Relaxed structures: Pm-3m HoHg(111) on P63/mmc Ru(0001)

1 cell of HoHg(111) on 4 of Ru(0001), with [1-10] along [11-20]; the film is strained by +4.3% and +4.3% in the plane and −2.3% along its normal. The learned potential PET-MAD placed the film on the substrate, for up to three pairs of terminations. DFT then relaxed up to 6 Å on each side of the interface, with the rest of the substrate held and the rest of the film rigid, and the same atoms of each slab alone.

The interface (6 Hg, 6 Ho and 24 Ru atoms), relaxed in r2SCAN+rVV10:
36
Lattice="5.3983 0 0 -2.6992 4.6751 0 0 0 38.4" pbc="T T F"
Ru 0.001 1.557 7.465
Ru 2.7 1.557 7.465
Ru -1.349 3.895 7.465
Ru 1.35 3.895 7.465
Ru 1.35 0.779 9.517
Ru 4.049 0.779 9.517
Ru 0 3.117 9.517
Ru 2.699 3.117 9.517
Ru -0.001 1.557 11.669
Ru 2.699 1.557 11.669
Ru -1.35 3.895 11.669
Ru 1.349 3.895 11.669
Ru 1.339 0.798 13.811
Ru 4.036 0.785 13.791
Ru -0.001 3.115 13.809
Ru 2.676 3.114 13.811
Ru -0.025 1.55 15.947
Ru 2.711 1.55 15.949
Ru -1.357 3.898 15.85
Ru 1.342 3.919 15.947
Ru 1.339 0.722 17.975
Ru -0.064 3.152 17.972
Ru 2.741 3.152 17.975
Ru 4.037 0.785 18.103
Ho 1.347 2.336 20.11
Hg -1.352 3.894 20.465
Ho 4.041 0.78 21.371
Hg 1.31 2.354 22.957
Ho -1.375 3.905 23.527
Hg 3.996 0.805 24.75
Ho 1.297 2.363 25.782
Hg -1.408 3.928 26.811
Ho 3.993 0.801 27.842
Hg 1.295 2.368 29.033
Ho -1.398 3.92 29.867
Hg 3.995 0.813 30.781

The strained slab of Pm-3m HoHg(111) alone (6 Hg and 6 Ho atoms), relaxed in r2SCAN+rVV10:
12
Lattice="5.3983 0 0 -2.6992 4.6751 0 0 0 25.6" pbc="T T F"
Ho 1.327 2.353 7.431
Hg -1.395 3.926 8.04
Ho 4.04 0.783 9.234
Hg 1.328 2.348 10.34
Ho -1.365 3.903 11.234
Hg 4.008 0.802 12.309
Ho 1.308 2.36 13.341
Hg -1.396 3.925 14.37
Ho 4.005 0.798 15.401
Hg 1.306 2.365 16.593
Ho -1.387 3.917 17.426
Hg 4.007 0.81 18.34

The interface (6 Hg, 6 Ho and 24 Ru atoms), relaxed in r2SCAN+rVV10:
36
Lattice="5.3983 0 0 -2.6992 4.6751 0 0 0 38.4" pbc="T T F"
Ru 0.001 1.557 7.349
Ru 2.7 1.557 7.349
Ru -1.349 3.895 7.349
Ru 1.35 3.895 7.349
Ru 1.35 0.779 9.402
Ru 4.049 0.779 9.402
Ru 0 3.117 9.402
Ru 2.699 3.117 9.402
Ru -0.001 1.557 11.553
Ru 2.699 1.557 11.553
Ru -1.35 3.895 11.553
Ru 1.349 3.895 11.553
Ru 1.342 0.782 13.675
Ru 4.04 0.787 13.692
Ru -0.013 3.118 13.692
Ru 2.698 3.116 13.696
Ru -0.004 1.558 15.819
Ru 2.694 1.555 15.819
Ru -1.351 3.899 15.818
Ru 1.345 3.896 15.778
Ru 1.34 0.783 17.899
Ru 4.045 0.808 17.867
Ru -0.03 3.101 17.866
Ru 2.717 3.104 17.869
Hg 1.348 3.891 20.135
Ho 4.046 2.332 20.453
Hg 1.362 0.763 21.792
Ho 1.357 3.882 22.986
Hg -1.339 2.322 23.874
Ho 1.361 0.764 24.902
Hg 1.361 3.88 25.935
Ho -1.336 2.317 27.033
Hg 1.36 0.755 28.007
Ho 1.367 3.876 29.123
Hg -1.337 2.318 30.354
Ho 1.364 0.759 30.969

The strained slab of Pm-3m HoHg(111) alone (6 Hg and 6 Ho atoms), relaxed in r2SCAN+rVV10:
12
Lattice="5.3983 0 0 -2.6992 4.6751 0 0 0 25.6" pbc="T T F"
Hg 1.384 3.86 7.413
Ho -1.331 2.309 8.281
Hg 1.373 0.749 9.075
Ho 1.371 3.865 10.267
Hg -1.306 2.296 11.303
Ho 1.375 0.748 12.257
Hg 1.375 3.864 13.289
Ho -1.321 2.301 14.387
Hg 1.374 0.739 15.361
Ho 1.382 3.859 16.477
Hg -1.323 2.301 17.709
Ho 1.379 0.743 18.323
